Relaxed crystal structures

Sr3MgSi2O8 (C2/c), relaxed in r2SCAN:
{"group": "C2/c", "cell": {"a": 9.446, "b": 5.458, "c": 13.887, "beta": 90.84}, "sites": [["Sr", "4e", 0, 0.0552, 0.25], ["Sr", "8f", 0.1728, 0.4836, 0.5875], ["Mg", "4a", 0, 0, 0], ["Si", "8f", 0.1603, 0.4885, 0.8652], ["O", "8f", 0.0766, 0.2919, 0.4231], ["O", "8f", 0.0758, 0.233, 0.8867], ["O", "8f", 0.1712, 0.4278, 0.2549], ["O", "8f", 0.1837, 0.0308, 0.0817]]}

Sr6YGa(BO3)6 (R-3), relaxed in r2SCAN:
{"group": "R-3", "cell": {"a": 12.189, "c": 9.134}, "sites": [["Sr", "18f", 0.0422, 0.4715, 0.305], ["Y", "3a", 0, 0, 0], ["Ga", "3b", 0, 0, 0.5], ["B", "18f", 0.057, 0.1919, 0.2419], ["O", "18f", 0.0071, 0.2629, 0.1913], ["O", "18f", 0.0323, 0.8714, 0.1511], ["O", "18f", 0.0433, 0.1563, 0.388]]}

NaSr6Nb(BO3)6 (R-3), relaxed in r2SCAN:
{"group": "R-3", "cell": {"a": 12.236, "c": 9.327}, "sites": [["Sr", "18f", 0.0289, 0.4655, 0.3143], ["Na", "3a", 0, 0, 0], ["Nb", "3b", 0, 0, 0.5], ["B", "18f", 0.0617, 0.1926, 0.2376], ["O", "18f", 0.0127, 0.2652, 0.1926], ["O", "18f", 0.0274, 0.8591, 0.1619], ["O", "18f", 0.0356, 0.1484, 0.3828]]}

Sr2ZnMoO6 (I4/m), relaxed in r2SCAN:
{"group": "I4/m", "cell": {"a": 5.562, "c": 8.019}, "sites": [["Sr", "4d", 0, 0.5, 0.25], ["Zn", "2a", 0, 0, 0], ["Mo", "2b", 0, 0, 0.5], ["O", "4e", 0, 0, 0.2607], ["O", "8h", 0.2189, 0.302, 0]]}

SrMg2O3 (Immm), relaxed in r2SCAN:
{"group": "Immm", "cell": {"a": 3.354, "b": 4.139, "c": 10.549}, "sites": [["Sr", "2a", 0, 0, 0], ["Mg", "4i", 0, 0, 0.3104], ["O", "2c", 0.5, 0.5, 0], ["O", "4j", 0.5, 0, 0.2014]]}
